Relaxed crystal structures

Nb2PS10 (P21212), relaxed in r2SCAN+D4:
{"group": "P2_12_12", "cell": {"a": 12.993, "b": 13.941, "c": 7.25}, "sites": [["Nb", "4c", 0.0828, 0.2465, 0.4402], ["Nb", "4c", 0.2092, 0.7481, 0.4308], ["P", "4c", 0.057, 0.6529, 0.126], ["S", "4c", 0.0603, 0.6191, 0.4014], ["S", "4c", 0.0664, 0.8126, 0.6439], ["S", "4c", 0.065, 0.8751, 0.3892], ["S", "4c", 0.0715, 0.5324, 0.951], ["S", "4c", 0.0741, 0.2741, 0.0844], ["S", "4c", 0.1506, 0.3557, 0.6832], ["S", "4c", 0.1706, 0.1084, 0.593], ["S", "4c", 0.1898, 0.7223, 0.074], ["S", "4c", 0.2002, 0.3868, 0.4244], ["S", "4c", 0.2214, 0.1348, 0.3329]]}

Ta2AsS10 (P21212), relaxed in r2SCAN+D4:
{"group": "P2_12_12", "cell": {"a": 12.996, "b": 14.259, "c": 7.273}, "sites": [["Ta", "4c", 0.0822, 0.2473, 0.4349], ["Ta", "4c", 0.2106, 0.7482, 0.4334], ["As", "4c", 0.061, 0.6523, 0.1136], ["S", "4c", 0.0621, 0.622, 0.4082], ["S", "4c", 0.0656, 0.8099, 0.6417], ["S", "4c", 0.0661, 0.871, 0.3862], ["S", "4c", 0.0722, 0.5271, 0.9211], ["S", "4c", 0.0775, 0.2682, 0.0813], ["S", "4c", 0.1491, 0.3539, 0.676], ["S", "4c", 0.1695, 0.1113, 0.587], ["S", "4c", 0.2015, 0.7286, 0.0784], ["S", "4c", 0.2006, 0.3844, 0.4178], ["S", "4c", 0.2218, 0.1388, 0.3279]]}

Ta2SbS10 (P21212), relaxed in r2SCAN+D4:
{"group": "P2_12_12", "cell": {"a": 13.083, "b": 15.021, "c": 7.43}, "sites": [["Ta", "4c", 0.0796, 0.2496, 0.4288], ["Ta", "4c", 0.2142, 0.7473, 0.4392], ["Sb", "4c", 0.0695, 0.6457, 0.1085], ["S", "4c", 0.066, 0.6246, 0.4241], ["S", "4c", 0.0657, 0.8075, 0.6334], ["S", "4c", 0.0694, 0.8614, 0.3795], ["S", "4c", 0.0746, 0.5195, 0.898], ["S", "4c", 0.0777, 0.2706, 0.0821], ["S", "4c", 0.1469, 0.3482, 0.6681], ["S", "4c", 0.1665, 0.1174, 0.5679], ["S", "4c", 0.2184, 0.7274, 0.0913], ["S", "4c", 0.1995, 0.3789, 0.4174], ["S", "4c", 0.2194, 0.1486, 0.3174]]}

Nb2SbS10 (P21212), relaxed in r2SCAN+D4:
{"group": "P2_12_12", "cell": {"a": 13.175, "b": 14.885, "c": 7.387}, "sites": [["Nb", "4c", 0.0828, 0.2488, 0.4283], ["Nb", "4c", 0.2109, 0.7477, 0.4407], ["Sb", "4c", 0.0668, 0.6484, 0.1059], ["S", "4c", 0.0628, 0.6229, 0.4209], ["S", "4c", 0.0621, 0.8082, 0.6361], ["S", "4c", 0.0665, 0.8635, 0.3833], ["S", "4c", 0.0736, 0.521, 0.8955], ["S", "4c", 0.0797, 0.2682, 0.0754], ["S", "4c", 0.1518, 0.3509, 0.6636], ["S", "4c", 0.1702, 0.117, 0.5717], ["S", "4c", 0.2152, 0.7298, 0.0865], ["S", "4c", 0.2024, 0.3787, 0.4104], ["S", "4c", 0.221, 0.1455, 0.3187]]}

Nb2AsS10 (P21212), relaxed in r2SCAN+D4:
{"group": "P2_12_12", "cell": {"a": 13.063, "b": 14.192, "c": 7.264}, "sites": [["Nb", "4c", 0.0832, 0.2466, 0.4348], ["Nb", "4c", 0.2094, 0.7484, 0.434], ["As", "4c", 0.06, 0.6537, 0.1129], ["S", "4c", 0.0609, 0.6209, 0.4062], ["S", "4c", 0.0643, 0.8112, 0.6424], ["S", "4c", 0.0652, 0.8725, 0.3882], ["S", "4c", 0.0715, 0.5279, 0.9206], ["S", "4c", 0.0779, 0.2673, 0.0777], ["S", "4c", 0.1511, 0.3553, 0.6737], ["S", "4c", 0.1711, 0.111, 0.5885], ["S", "4c", 0.2001, 0.7294, 0.0754], ["S", "4c", 0.2012, 0.3841, 0.4152], ["S", "4c", 0.2221, 0.137, 0.3293]]}
